Relaxed point defects in TiO2 (Pbcn)

Each is one defect in a periodic cell, named by the atoms that it adds and removes. Nearby atoms may have rearranged, and its site needn't be the most stable one. Unless it was free, the lattice is the bulk crystal's, which may come from another functional.

One O vacancy (O63Ti32, charge +2), loosely relaxed in r2SCAN:
95
Lattice="9.0908 -5.5134 0 9.0908 5.5134 0 0 -5.5134 9.7874" pbc="T T T"
O 17.054 -0.71 0.327
O 12.632 -0.562 0.349
O 7.859 -3.4 0.398
O 3.486 -0.629 0.406
O 8.053 -0.64 0.389
O 7.841 2.088 0.391
O 12.41 2.143 0.385
O 12.28 -3.399 0.507
Ti 8.842 -4.847 1.083
Ti 11.471 -1.656 1.135
Ti 2.255 -1.807 1.225
Ti 6.838 -1.789 1.243
Ti 4.491 0.913 1.229
Ti 9.083 0.952 1.209
Ti 13.67 1.015 1.205
Ti 15.795 -1.929 1.275
O 10.133 -0.696 2.048
O 14.656 -0.655 2.034
O 1.031 -0.583 2.028
O 10.317 2.119 2.045
O 5.791 -3.385 2.061
O 5.577 -0.64 2.055
O 5.751 2.097 2.066
O 8.077 -4.833 2.826
O 12.32 -2.155 2.823
O 3.306 -2.104 2.833
O 7.903 -2.119 2.84
O 16.95 -2.096 2.83
O 8.061 0.642 2.842
O 12.586 0.639 2.811
O 12.576 -4.862 2.863
Ti 9.111 -6.465 3.681
Ti 6.81 -3.722 3.679
Ti 4.54 -0.965 3.671
Ti 9.118 -0.956 3.674
Ti 13.613 -0.944 3.655
Ti 6.853 1.792 3.69
Ti 11.366 1.798 3.659
Ti 11.525 -3.698 3.893
O 5.572 -4.875 4.485
O 10.148 -4.846 4.479
O 10.356 -2.157 4.473
O 1.236 -2.103 4.503
O 5.789 -2.121 4.487
O 14.858 -2.098 4.48
O 5.605 0.641 4.496
O 10.138 0.648 4.499
O 12.605 -6.159 5.294
O 8.058 -6.141 5.272
O 3.308 -3.397 5.289
O 7.866 -3.403 5.289
O 16.954 -3.38 5.285
O 8.066 -0.652 5.297
O 12.585 -0.645 5.278
O 12.482 -3.388 5.359
Ti 6.803 -7.28 6.098
Ti 11.378 -7.318 6.129
Ti 4.527 -4.55 6.128
Ti 9.114 -4.574 6.121
Ti 6.864 -1.85 6.075
Ti 9.085 0.983 6.111
Ti 13.756 -4.635 6.166
Ti 11.385 -1.771 6.157
O 10.143 -6.149 6.946
O 5.769 -3.408 6.939
O 10.337 -3.391 6.935
O 14.887 -3.384 6.933
O 5.623 -0.65 6.939
O 10.141 -0.625 6.93
O 5.576 -6.148 6.951
O 1.221 -3.391 6.97
O 7.863 -7.607 7.722
O 8.057 -4.874 7.732
O 12.624 -4.866 7.727
O 17.146 -4.872 7.727
O 7.858 -2.144 7.725
O 12.403 -2.092 7.742
O 12.402 -7.622 7.773
O 3.482 -4.85 7.752
Ti 13.681 -6.475 8.522
Ti 6.813 -3.737 8.549
Ti 9.114 -1.008 8.471
Ti 4.562 -6.458 8.579
Ti 9.087 -6.47 8.561
Ti 2.229 -3.721 8.587
Ti 11.382 -3.726 8.55
Ti 15.931 -3.684 8.555
O 5.786 -7.607 9.401
O 0.999 -4.884 9.407
O 5.551 -4.851 9.405
O 10.153 -4.874 9.397
O 14.698 -4.845 9.382
O 5.745 -2.137 9.392
O 10.308 -2.112 9.384
O 10.308 -7.63 9.457

One Ti vacancy (O64Ti31, charge -4), loosely relaxed in r2SCAN:
95
Lattice="9.0908 -5.5134 0 9.0908 5.5134 0 0 -5.5134 9.7874" pbc="T T T"
O 7.769 -3.319 0.328
O 17.06 -0.737 0.349
O 12.422 -3.42 0.401
O 3.515 -0.65 0.382
O 12.605 -0.66 0.408
O 8.059 -0.639 0.395
O 7.856 2.084 0.405
O 12.399 2.09 0.389
Ti 6.875 -1.922 1.152
Ti 2.267 -1.8 1.216
Ti 15.914 -1.798 1.232
Ti 4.575 0.91 1.225
Ti 9.091 0.931 1.221
Ti 13.602 0.911 1.221
Ti 11.303 -1.927 1.299
O 5.758 -3.419 2.042
O 5.58 -0.66 2.035
O 10.123 -0.64 2.049
O 10.326 2.082 2.04
O 10.409 -3.323 2.119
O 1.122 -0.738 2.097
O 14.668 -0.649 2.062
O 5.781 2.089 2.053
O 12.615 -4.87 2.836
O 3.341 -2.13 2.84
O 7.857 -2.11 2.849
O 16.954 -2.132 2.838
O 8.049 0.641 2.842
O 12.449 -2.09 2.878
O 12.582 0.656 2.862
O 7.952 -4.933 3.004
Ti 9.071 -6.331 3.526
Ti 6.842 -3.708 3.632
Ti 11.344 -3.713 3.621
Ti 4.588 -0.959 3.638
Ti 9.086 -0.958 3.666
Ti 13.646 -0.922 3.692
Ti 6.835 1.816 3.668
Ti 11.342 1.854 3.679
O 10.136 -4.866 4.515
O 5.565 -4.849 4.508
O 1.238 -2.101 4.495
O 5.773 -2.089 4.518
O 10.315 -2.104 4.505
O 14.883 -2.1 4.486
O 5.598 0.661 4.491
O 10.129 0.652 4.48
O 8.074 -6.192 5.346
O 12.596 -6.153 5.277
O 3.311 -3.395 5.295
O 7.861 -3.404 5.305
O 12.415 -3.395 5.31
O 16.957 -3.422 5.29
O 8.04 -0.65 5.268
O 12.587 -0.643 5.304
Ti 6.84 -7.324 6.114
Ti 11.348 -7.293 6.07
Ti 4.543 -4.552 6.115
Ti 9.063 -4.581 6.099
Ti 13.639 -4.546 6.116
Ti 11.341 -1.81 6.123
Ti 9.115 0.934 6.131
Ti 6.833 -1.788 6.166
O 5.595 -6.154 6.926
O 1.227 -3.4 6.922
O 5.779 -3.399 6.94
O 10.314 -3.421 6.939
O 14.857 -3.395 6.921
O 10.107 -0.677 6.884
O 10.141 -6.159 6.965
O 5.59 -0.639 6.951
O 7.869 -7.613 7.728
O 12.413 -7.597 7.714
O 12.586 -4.852 7.739
O 17.136 -4.864 7.714
O 3.523 -4.846 7.721
O 7.854 -2.102 7.74
O 12.392 -2.096 7.747
O 8.051 -4.863 7.75
Ti 4.536 -6.429 8.537
Ti 9.098 -6.47 8.568
Ti 13.599 -6.47 8.594
Ti 2.247 -3.7 8.593
Ti 6.841 -3.664 8.555
Ti 11.35 -3.696 8.555
Ti 15.935 -3.707 8.613
Ti 9.109 -0.815 8.705
O 1.14 -4.928 9.221
O 5.733 -7.6 9.352
O 10.325 -7.622 9.385
O 5.597 -4.856 9.373
O 10.134 -4.87 9.388
O 14.657 -4.865 9.397
O 5.752 -2.131 9.392
O 10.319 -2.132 9.393

One interstitial O atom (O65Ti32, charge -2), loosely relaxed in r2SCAN:
97
Lattice="9.0908 -5.5134 0 9.0908 5.5134 0 0 -5.5134 9.7874" pbc="T T T"
O 12.61 -0.694 0.342
O 7.832 -3.419 0.368
O 12.395 -3.417 0.37
O 3.476 -0.66 0.38
O 8.01 -0.653 0.372
O 17.159 -0.654 0.399
O 12.379 2.086 0.372
O 7.865 2.091 0.453
Ti 9.083 -4.545 1.207
Ti 2.256 -1.868 1.206
Ti 6.748 -1.797 1.166
Ti 11.362 -1.772 1.206
Ti 13.625 0.927 1.192
Ti 4.516 0.969 1.245
Ti 15.944 -1.775 1.294
Ti 9.108 0.863 1.316
O 5.749 -3.43 2.022
O 1.044 -0.66 2.046
O 5.535 -0.651 2.035
O 14.664 -0.663 2.03
O 10.3 -3.421 2.06
O 10.071 -0.704 2.073
O 5.778 2.096 2.076
O 10.306 2.087 2.053
O 7.786 -2.096 2.713
O 8.033 -4.858 2.846
O 12.569 -4.876 2.845
O 3.299 -2.131 2.832
O 12.425 -2.147 2.776
O 12.496 0.602 2.763
O 16.97 -2.113 2.891
O 8.021 0.602 2.884
Ti 9.124 -6.437 3.665
Ti 6.859 -3.65 3.712
Ti 11.359 -3.687 3.692
Ti 13.613 -0.965 3.681
Ti 4.495 -0.949 3.659
Ti 6.807 1.777 3.685
Ti 11.394 1.751 3.719
Ti 8.987 -1.124 3.812
O 5.424 -4.888 4.272
O 10.537 -2.019 4.444
O 10.086 -4.819 4.51
O 1.228 -2.117 4.485
O 5.754 -2.085 4.476
O 14.868 -2.11 4.5
O 10.107 0.618 4.504
O 5.556 0.652 4.482
O 8.348 -2.815 4.877
O 8.06 -6.151 5.293
O 12.568 -6.17 5.278
O 3.353 -3.423 5.281
O 12.419 -3.413 5.299
O 16.951 -3.361 5.297
O 12.646 -0.632 5.317
O 7.97 -0.522 5.332
O 6.843 -3.998 5.742
Ti 6.828 -7.324 6.117
Ti 11.297 -7.296 6.126
Ti 13.65 -4.598 6.144
Ti 4.801 -4.48 6.069
Ti 8.869 -4.429 6.057
Ti 6.835 -2.001 6.103
Ti 11.418 -1.782 6.115
Ti 9.055 0.939 6.082
O 5.615 -6.105 6.933
O 10.087 -6.127 6.921
O 1.217 -3.399 6.923
O 10.277 -3.414 6.915
O 14.858 -3.386 6.919
O 10.137 -0.654 6.94
O 5.605 -0.615 6.912
O 5.496 -3.108 7.283
O 7.848 -7.612 7.728
O 12.294 -7.586 7.748
O 12.587 -4.891 7.726
O 17.142 -4.862 7.749
O 3.53 -4.845 7.712
O 7.888 -2.146 7.716
O 12.407 -2.124 7.744
O 8.053 -4.83 7.793
Ti 13.715 -6.592 8.475
Ti 4.498 -6.419 8.545
Ti 11.317 -3.756 8.512
Ti 2.284 -3.72 8.51
Ti 15.884 -3.726 8.548
Ti 9.103 -0.939 8.548
Ti 9.095 -6.452 8.552
Ti 6.826 -3.694 8.684
O 5.732 -7.632 9.332
O 10.283 -7.631 9.395
O 1.038 -4.868 9.381
O 5.58 -4.879 9.431
O 10.132 -4.884 9.418
O 14.671 -4.894 9.353
O 10.306 -2.121 9.371
O 5.829 -2.093 9.497

One interstitial O atom (O65Ti32, charge -1, atomic moments summing to 0.9 μB), loosely relaxed in r2SCAN:
97
Lattice="9.0908 -5.5134 0 9.0908 5.5134 0 0 -5.5134 9.7874" pbc="T T T"
O 7.831 -3.416 0.373
O 12.385 -3.416 0.382
O 3.477 -0.659 0.387
O 8.017 -0.651 0.379
O 12.586 -0.67 0.373
O 17.139 -0.656 0.393
O 7.843 2.094 0.426
O 12.383 2.094 0.387
Ti 9.079 -4.553 1.205
Ti 2.258 -1.839 1.211
Ti 6.757 -1.798 1.169
Ti 11.344 -1.783 1.23
Ti 13.632 0.947 1.231
Ti 4.515 0.964 1.238
Ti 15.917 -1.797 1.258
Ti 9.073 0.906 1.263
O 5.76 -3.422 2.046
O 1.034 -0.658 2.039
O 5.543 -0.654 2.039
O 14.662 -0.654 2.037
O 10.297 -3.419 2.062
O 10.077 -0.685 2.078
O 5.768 2.098 2.064
O 10.297 2.094 2.051
O 7.797 -2.082 2.73
O 8.034 -4.868 2.842
O 12.578 -4.883 2.845
O 3.297 -2.126 2.836
O 12.421 -2.132 2.799
O 12.52 0.621 2.796
O 16.954 -2.113 2.864
O 8.027 0.617 2.868
Ti 9.113 -6.456 3.665
Ti 6.888 -3.659 3.696
Ti 11.371 -3.704 3.676
Ti 9.026 -1.058 3.749
Ti 4.516 -0.965 3.659
Ti 13.629 -0.95 3.679
Ti 6.812 1.79 3.674
Ti 11.343 1.768 3.683
O 5.452 -4.868 4.376
O 10.505 -2.018 4.444
O 10.142 -4.871 4.5
O 1.22 -2.12 4.49
O 5.786 -2.094 4.485
O 14.864 -2.106 4.497
O 5.564 0.648 4.483
O 10.1 0.63 4.5
O 8.468 -2.922 4.839
O 8.059 -6.161 5.284
O 12.587 -6.176 5.286
O 3.299 -3.406 5.288
O 12.415 -3.415 5.298
O 16.944 -3.37 5.29
O 12.615 -0.64 5.314
O 7.977 -0.542 5.31
O 7.094 -3.86 5.718
Ti 6.814 -7.308 6.115
Ti 11.321 -7.298 6.124
Ti 13.641 -4.586 6.117
Ti 4.6 -4.522 6.084
Ti 8.987 -4.49 6.082
Ti 6.839 -1.873 6.113
Ti 11.392 -1.791 6.136
Ti 9.058 0.962 6.1
O 5.601 -6.118 6.936
O 10.098 -6.126 6.927
O 1.208 -3.391 6.936
O 10.302 -3.408 6.927
O 14.86 -3.403 6.919
O 5.595 -0.661 6.93
O 10.116 -0.658 6.935
O 5.525 -3.3 7.183
O 7.845 -7.618 7.729
O 12.335 -7.594 7.748
O 3.468 -4.882 7.722
O 12.591 -4.88 7.73
O 17.132 -4.868 7.74
O 7.863 -2.141 7.716
O 12.406 -2.127 7.745
O 8.061 -4.852 7.795
Ti 13.652 -6.502 8.543
Ti 4.507 -6.434 8.547
Ti 2.266 -3.708 8.538
Ti 11.34 -3.743 8.545
Ti 15.885 -3.721 8.546
Ti 9.082 -6.457 8.553
Ti 6.784 -3.718 8.615
Ti 9.089 -0.951 8.557
O 5.734 -7.638 9.344
O 10.291 -7.627 9.399
O 1.024 -4.87 9.381
O 5.57 -4.891 9.426
O 10.133 -4.88 9.417
O 14.659 -4.877 9.372
O 5.789 -2.096 9.442
O 10.304 -2.121 9.375

One interstitial O atom (O65Ti32, charge -3, atomic moments summing to 0.9 μB), loosely relaxed in r2SCAN:
97
Lattice="9.0908 -5.5134 0 9.0908 5.5134 0 0 -5.5134 9.7874" pbc="T T T"
O 12.602 -0.688 0.347
O 7.836 -3.416 0.367
O 12.392 -3.415 0.37
O 3.479 -0.658 0.383
O 8.011 -0.657 0.379
O 17.148 -0.652 0.398
O 12.382 2.09 0.378
O 7.867 2.092 0.468
Ti 9.083 -4.551 1.219
Ti 2.261 -1.873 1.203
Ti 6.748 -1.806 1.17
Ti 11.355 -1.772 1.203
Ti 13.62 0.93 1.199
Ti 4.515 0.97 1.238
Ti 15.941 -1.772 1.295
Ti 9.103 0.867 1.316
O 5.75 -3.43 2.002
O 1.043 -0.669 2.028
O 5.536 -0.653 2.034
O 14.661 -0.661 2.033
O 10.304 -3.413 2.059
O 10.07 -0.705 2.074
O 5.774 2.093 2.077
O 10.306 2.085 2.054
O 7.787 -2.094 2.722
O 8.048 -4.866 2.837
O 12.572 -4.875 2.839
O 3.298 -2.13 2.836
O 12.43 -2.141 2.768
O 12.49 0.605 2.767
O 16.964 -2.119 2.888
O 8.021 0.6 2.886
Ti 9.123 -6.427 3.661
Ti 11.365 -3.686 3.694
Ti 6.86 -3.631 3.733
Ti 13.607 -0.965 3.687
Ti 4.496 -0.946 3.658
Ti 6.807 1.779 3.681
Ti 11.391 1.759 3.724
Ti 8.995 -1.126 3.818
O 5.409 -4.885 4.266
O 10.554 -2.007 4.44
O 10.11 -4.834 4.475
O 1.23 -2.118 4.482
O 5.733 -2.088 4.472
O 14.863 -2.117 4.498
O 10.108 0.619 4.502
O 5.557 0.65 4.481
O 8.379 -2.818 4.889
O 8.055 -6.189 5.279
O 12.566 -6.171 5.279
O 3.347 -3.427 5.285
O 12.425 -3.415 5.301
O 16.946 -3.374 5.297
O 12.651 -0.637 5.325
O 7.971 -0.527 5.329
O 6.851 -4.031 5.733
Ti 8.842 -4.427 6.018
Ti 6.828 -7.333 6.115
Ti 11.297 -7.296 6.126
Ti 4.806 -4.488 6.064
Ti 6.848 -2.03 6.086
Ti 11.412 -1.797 6.13
Ti 9.056 0.933 6.083
Ti 13.652 -4.612 6.153
O 5.614 -6.112 6.933
O 10.085 -6.126 6.916
O 1.214 -3.399 6.92
O 10.303 -3.393 6.925
O 14.86 -3.391 6.923
O 5.594 -0.615 6.921
O 10.136 -0.65 6.934
O 5.507 -3.128 7.273
O 7.849 -7.61 7.728
O 12.297 -7.585 7.743
O 12.587 -4.889 7.728
O 17.142 -4.857 7.748
O 3.527 -4.845 7.716
O 7.879 -2.129 7.748
O 8.046 -4.817 7.819
O 12.415 -2.116 7.754
Ti 13.713 -6.576 8.481
Ti 4.503 -6.406 8.547
Ti 9.087 -6.429 8.541
Ti 2.278 -3.717 8.511
Ti 11.304 -3.744 8.5
Ti 9.095 -0.941 8.549
Ti 15.885 -3.721 8.552
Ti 6.834 -3.685 8.679
O 5.738 -7.628 9.33
O 10.28 -7.619 9.386
O 1.041 -4.861 9.378
O 5.579 -4.88 9.434
O 10.132 -4.881 9.423
O 14.672 -4.888 9.354
O 10.31 -2.117 9.38
O 5.815 -2.092 9.502

One interstitial Ti atom (O64Ti33, charge +4), loosely relaxed in r2SCAN:
97
Lattice="9.0908 -5.5134 0 9.0908 5.5134 0 0 -5.5134 9.7874" pbc="T T T"
O 8.045 -0.61 0.34
O 7.872 -3.384 0.422
O 12.392 -3.374 0.385
O 3.524 -0.634 0.386
O 12.584 -0.626 0.402
O 17.129 -0.624 0.399
O 7.872 2.148 0.413
O 12.421 2.136 0.422
Ti 2.272 -1.763 1.219
Ti 6.811 -1.751 1.185
Ti 11.36 -1.786 1.223
Ti 9.11 0.93 1.2
Ti 13.612 0.924 1.24
Ti 4.521 0.961 1.188
Ti 9.11 -4.546 1.257
Ti 15.914 -1.748 1.258
O 5.761 -3.37 2.025
O 5.599 -0.628 2.045
O 10.14 -0.622 2.039
O 5.761 2.128 2.016
O 10.303 2.138 2.016
O 10.333 -3.373 2.059
O 1.022 -0.632 2.053
O 14.68 -0.611 2.102
O 12.601 -4.864 2.821
O 3.291 -2.098 2.834
O 7.87 -2.106 2.831
O 16.928 -2.127 2.843
O 8.054 0.615 2.806
O 8.046 -4.866 2.861
O 12.419 -2.09 2.852
O 12.608 0.658 2.871
Ti 6.837 -3.582 3.523
Ti 9.072 -6.483 3.627
Ti 11.435 -3.666 3.623
Ti 4.557 -0.967 3.642
Ti 6.785 1.73 3.561
Ti 11.309 1.816 3.581
Ti 13.661 -0.96 3.683
Ti 9.134 -0.944 3.684
O 10.185 -4.88 4.467
O 1.177 -2.099 4.485
O 5.791 -2.112 4.497
O 10.327 -2.122 4.535
O 14.856 -2.144 4.501
O 5.578 0.628 4.491
O 10.138 0.636 4.487
O 5.625 -4.815 4.586
O 16.963 -3.499 5.234
O 3.24 -3.316 5.228
O 7.997 -6.193 5.323
O 12.581 -6.154 5.275
O 7.865 -3.516 5.325
O 12.415 -3.386 5.295
O 8.066 -0.686 5.281
O 12.59 -0.586 5.299
Ti 11.331 -7.306 6.089
Ti 6.813 -4.988 6.111
Ti 13.572 -4.629 6.082
Ti 4.194 -4.504 6.14
Ti 9.442 -4.503 6.092
Ti 15.91 -2.259 6.112
Ti 6.815 -1.763 6.117
Ti 11.393 -1.792 6.142
Ti 9.152 0.881 6.147
O 5.637 -6.193 6.905
O 10.134 -6.099 6.93
O 5.77 -3.514 6.904
O 1.218 -3.389 6.934
O 5.568 -0.682 6.948
O 14.852 -3.497 6.992
O 10.392 -3.313 7.001
O 10.144 -0.637 6.954
O 8.004 -4.818 7.641
O 7.869 -7.656 7.727
O 12.398 -7.636 7.694
O 12.584 -4.879 7.741
O 17.144 -4.885 7.736
O 7.844 -2.108 7.733
O 12.459 -2.098 7.743
O 3.45 -4.878 7.763
Ti 9.062 -6.473 8.546
Ti 13.592 -6.459 8.544
Ti 4.565 -6.478 8.598
Ti 2.201 -3.668 8.603
Ti 11.417 -3.697 8.642
Ti 9.077 -0.961 8.588
Ti 15.941 -3.783 8.661
Ti 6.798 -3.582 8.703
O 5.797 -7.639 9.384
O 10.307 -7.605 9.377
O 1.031 -4.861 9.41
O 5.589 -4.864 9.37
O 10.115 -4.853 9.357
O 14.669 -4.898 9.422
O 5.765 -2.106 9.399
O 10.342 -2.096 9.391

One interstitial Ti atom (O64Ti33, charge +3, atomic moments summing to 0.9 μB), loosely relaxed in r2SCAN:
97
Lattice="9.0908 -5.5134 0 9.0908 5.5134 0 0 -5.5134 9.7874" pbc="T T T"
O 7.87 -3.39 0.42
O 12.394 -3.379 0.389
O 3.524 -0.639 0.391
O 8.049 -0.615 0.358
O 12.582 -0.628 0.401
O 17.128 -0.629 0.397
O 7.875 2.148 0.421
O 12.414 2.131 0.414
Ti 2.27 -1.764 1.219
Ti 6.807 -1.756 1.181
Ti 11.36 -1.791 1.223
Ti 9.112 0.938 1.205
Ti 13.61 0.934 1.234
Ti 4.523 0.954 1.189
Ti 9.109 -4.555 1.253
Ti 15.917 -1.757 1.263
O 5.757 -3.367 2.017
O 1.021 -0.638 2.048
O 5.598 -0.63 2.046
O 10.143 -0.625 2.039
O 5.762 2.122 2.02
O 10.311 2.132 2.025
O 10.331 -3.378 2.054
O 14.676 -0.615 2.084
O 12.602 -4.863 2.823
O 3.295 -2.098 2.836
O 7.87 -2.098 2.823
O 12.418 -2.092 2.847
O 16.93 -2.128 2.847
O 8.055 0.623 2.812
O 8.045 -4.866 2.857
O 12.607 0.659 2.865
Ti 6.833 -3.585 3.53
Ti 9.07 -6.477 3.647
Ti 11.424 -3.671 3.628
Ti 4.553 -0.96 3.647
Ti 6.79 1.741 3.575
Ti 11.323 1.821 3.604
Ti 13.66 -0.955 3.673
Ti 9.132 -0.942 3.676
O 10.192 -4.885 4.455
O 5.63 -4.823 4.544
O 1.19 -2.105 4.489
O 5.789 -2.104 4.495
O 10.323 -2.121 4.52
O 14.854 -2.136 4.497
O 5.578 0.633 4.492
O 10.138 0.638 4.489
O 16.955 -3.492 5.246
O 3.262 -3.339 5.241
O 8.018 -6.206 5.316
O 12.587 -6.157 5.28
O 7.866 -3.476 5.299
O 12.411 -3.392 5.292
O 8.065 -0.674 5.278
O 12.576 -0.614 5.291
Ti 11.347 -7.322 6.092
Ti 6.819 -4.929 6.114
Ti 4.246 -4.554 6.144
Ti 9.389 -4.553 6.081
Ti 13.581 -4.616 6.089
Ti 15.909 -2.193 6.115
Ti 6.816 -1.751 6.114
Ti 11.373 -1.81 6.142
Ti 9.142 0.896 6.141
O 5.619 -6.205 6.912
O 10.147 -6.124 6.938
O 5.769 -3.478 6.926
O 1.221 -3.395 6.937
O 5.57 -0.673 6.95
O 10.136 -0.643 6.95
O 14.86 -3.491 6.983
O 10.371 -3.341 6.988
O 7.872 -7.648 7.734
O 12.402 -7.634 7.709
O 12.586 -4.877 7.74
O 17.145 -4.881 7.736
O 8.005 -4.82 7.684
O 7.844 -2.101 7.734
O 12.445 -2.104 7.74
O 3.442 -4.885 7.77
Ti 4.566 -6.474 8.581
Ti 9.065 -6.466 8.557
Ti 13.594 -6.456 8.551
Ti 15.937 -3.773 8.649
Ti 2.213 -3.672 8.598
Ti 11.405 -3.693 8.621
Ti 9.081 -0.956 8.583
Ti 6.799 -3.583 8.695
O 5.795 -7.641 9.381
O 10.308 -7.607 9.381
O 1.031 -4.861 9.407
O 5.588 -4.865 9.372
O 10.118 -4.853 9.364
O 14.669 -4.89 9.416
O 5.765 -2.097 9.406
O 10.337 -2.098 9.39

O in place of one Ti atom (O65Ti31, charge -2), loosely relaxed in r2SCAN:
96
Lattice="9.0908 -5.5134 0 9.0908 5.5134 0 0 -5.5134 9.7874" pbc="T T T"
O 7.725 -3.235 0.216
O 12.362 -3.423 0.442
O 12.573 -0.67 0.404
O 17.05 -0.722 0.351
O 3.497 -0.642 0.382
O 8.045 -0.613 0.37
O 7.851 2.09 0.394
O 12.408 2.067 0.382
Ti 6.858 -1.87 1.118
Ti 2.275 -1.835 1.2
Ti 11.363 -1.824 1.2
Ti 15.921 -1.805 1.223
Ti 4.561 0.915 1.226
Ti 9.088 0.938 1.2
Ti 13.645 0.935 1.211
O 9.035 -4.146 1.832
O 5.803 -3.439 2.035
O 5.557 -0.657 2.031
O 10.125 -0.671 2.031
O 14.666 -0.654 2.045
O 10.34 2.049 2.046
O 5.773 2.09 2.049
O 1.158 -0.807 2.142
O 10.262 -3.426 2.241
O 3.364 -2.17 2.844
O 7.831 -2.06 2.828
O 12.368 -2.144 2.841
O 16.952 -2.088 2.838
O 12.595 0.618 2.837
O 8.062 0.653 2.83
O 12.612 -4.893 2.864
O 8.297 -4.7 2.919
Ti 9.181 -6.497 3.613
Ti 4.549 -0.954 3.618
Ti 13.603 -0.968 3.649
Ti 6.753 -3.583 3.703
Ti 9.099 -0.968 3.653
Ti 6.83 1.792 3.661
Ti 11.373 1.791 3.663
Ti 11.395 -3.771 3.769
O 5.612 -4.859 4.458
O 1.248 -2.15 4.511
O 5.794 -2.115 4.498
O 10.321 -2.12 4.523
O 14.861 -2.107 4.453
O 5.605 0.644 4.494
O 10.138 0.633 4.478
O 10.198 -4.924 4.56
O 8.044 -6.133 5.238
O 12.606 -6.18 5.284
O 3.329 -3.411 5.288
O 7.877 -3.387 5.302
O 12.434 -3.394 5.319
O 16.958 -3.397 5.267
O 8.045 -0.647 5.261
O 12.595 -0.645 5.271
Ti 6.814 -7.289 6.064
Ti 11.387 -7.321 6.123
Ti 4.553 -4.568 6.105
Ti 9.068 -4.584 6.122
Ti 13.666 -4.571 6.124
Ti 11.326 -1.775 6.138
Ti 9.102 0.948 6.119
Ti 6.889 -1.789 6.188
O 5.584 -6.148 6.908
O 1.231 -3.404 6.929
O 5.787 -3.4 6.924
O 10.315 -3.419 6.93
O 14.843 -3.372 6.881
O 10.099 -0.663 6.892
O 10.123 -6.179 6.951
O 5.593 -0.637 6.954
O 7.847 -7.597 7.663
O 12.41 -7.608 7.733
O 8.044 -4.874 7.729
O 12.591 -4.865 7.729
O 17.126 -4.864 7.698
O 3.521 -4.84 7.701
O 7.858 -2.108 7.743
O 12.379 -2.098 7.745
Ti 9.071 -6.494 8.548
Ti 4.508 -6.431 8.536
Ti 11.347 -3.71 8.545
Ti 15.898 -3.693 8.543
Ti 13.644 -6.466 8.559
Ti 2.234 -3.729 8.595
Ti 6.82 -3.683 8.552
Ti 9.107 -0.813 8.715
O 1.131 -4.944 9.238
O 5.691 -7.591 9.34
O 10.298 -7.654 9.403
O 10.134 -4.892 9.368
O 14.649 -4.877 9.385
O 5.574 -4.844 9.377
O 5.739 -2.135 9.381
O 10.311 -2.149 9.394

O in place of one Ti atom (O65Ti31, charge -4), loosely relaxed in r2SCAN:
96
Lattice="9.0908 -5.5134 0 9.0908 5.5134 0 0 -5.5134 9.7874" pbc="T T T"
O 8.068 -3.01 0.304
O 7.83 -4.409 0.388
O 12.433 -3.403 0.4
O 3.539 -0.65 0.398
O 8.051 -0.634 0.401
O 12.61 -0.65 0.423
O 7.814 1.986 0.416
O 12.402 2.099 0.402
O 8.059 4.455 0.389
Ti 2.25 -1.795 1.191
Ti 4.543 0.924 1.202
Ti 9.095 0.929 1.241
Ti 13.62 0.908 1.188
Ti 11.303 -1.918 1.297
Ti 15.858 -1.895 1.275
Ti 6.793 -1.757 1.272
O 5.834 -3.4 1.979
O 10.327 2.094 2.042
O 10.416 -3.314 2.119
O 1.119 -0.732 2.098
O 5.576 -0.622 2.081
O 10.126 -0.637 2.05
O 14.683 -0.642 2.061
O 5.767 2.062 2.079
O 12.603 -4.867 2.838
O 3.347 -2.122 2.847
O 16.946 -2.159 2.874
O 7.858 -2.1 2.865
O 12.456 -2.083 2.876
O 8.047 0.627 2.856
O 12.605 0.667 2.853
O 7.964 -4.944 3.03
Ti 9.073 -6.36 3.533
Ti 6.849 -3.711 3.627
Ti 11.351 -3.708 3.628
Ti 4.536 -0.954 3.714
Ti 9.111 -0.964 3.683
Ti 13.66 -0.926 3.69
Ti 6.833 1.785 3.706
Ti 11.373 1.855 3.663
O 5.576 -4.852 4.501
O 10.14 -4.867 4.515
O 1.241 -2.109 4.497
O 5.762 -2.089 4.512
O 10.328 -2.101 4.516
O 14.879 -2.11 4.501
O 10.146 0.645 4.468
O 5.586 0.655 4.517
O 12.58 -6.146 5.292
O 3.317 -3.402 5.291
O 7.868 -3.405 5.301
O 12.424 -3.393 5.313
O 16.964 -3.429 5.296
O 8.053 -0.658 5.269
O 12.599 -0.643 5.302
O 8.079 -6.196 5.355
Ti 6.852 -7.338 6.115
Ti 11.329 -7.307 6.083
Ti 4.55 -4.558 6.104
Ti 9.075 -4.578 6.095
Ti 11.358 -1.81 6.144
Ti 9.137 0.915 6.11
Ti 13.638 -4.521 6.162
Ti 6.831 -1.793 6.166
O 5.607 -6.168 6.935
O 1.236 -3.404 6.924
O 5.784 -3.413 6.926
O 10.32 -3.414 6.942
O 10.122 -0.669 6.899
O 5.58 -0.649 6.949
O 10.141 -6.161 6.965
O 14.893 -3.423 6.962
O 7.882 -7.61 7.724
O 12.423 -7.6 7.698
O 3.542 -4.856 7.72
O 8.061 -4.867 7.749
O 17.147 -4.874 7.671
O 12.562 -4.849 7.733
O 7.837 -2.114 7.74
O 12.42 -2.094 7.746
Ti 6.864 -3.648 8.538
Ti 9.108 -6.464 8.582
Ti 13.607 -6.458 8.601
Ti 4.581 -6.437 8.553
Ti 2.301 -3.677 8.566
Ti 11.337 -3.671 8.578
Ti 15.987 -3.676 8.669
Ti 9.09 -0.697 8.736
O 1.201 -4.908 9.245
O 14.594 -4.863 9.346
O 5.775 -7.615 9.401
O 10.393 -7.577 9.36
O 5.588 -4.872 9.379
O 10.128 -4.859 9.395
O 5.733 -2.145 9.397
O 10.354 -2.106 9.371
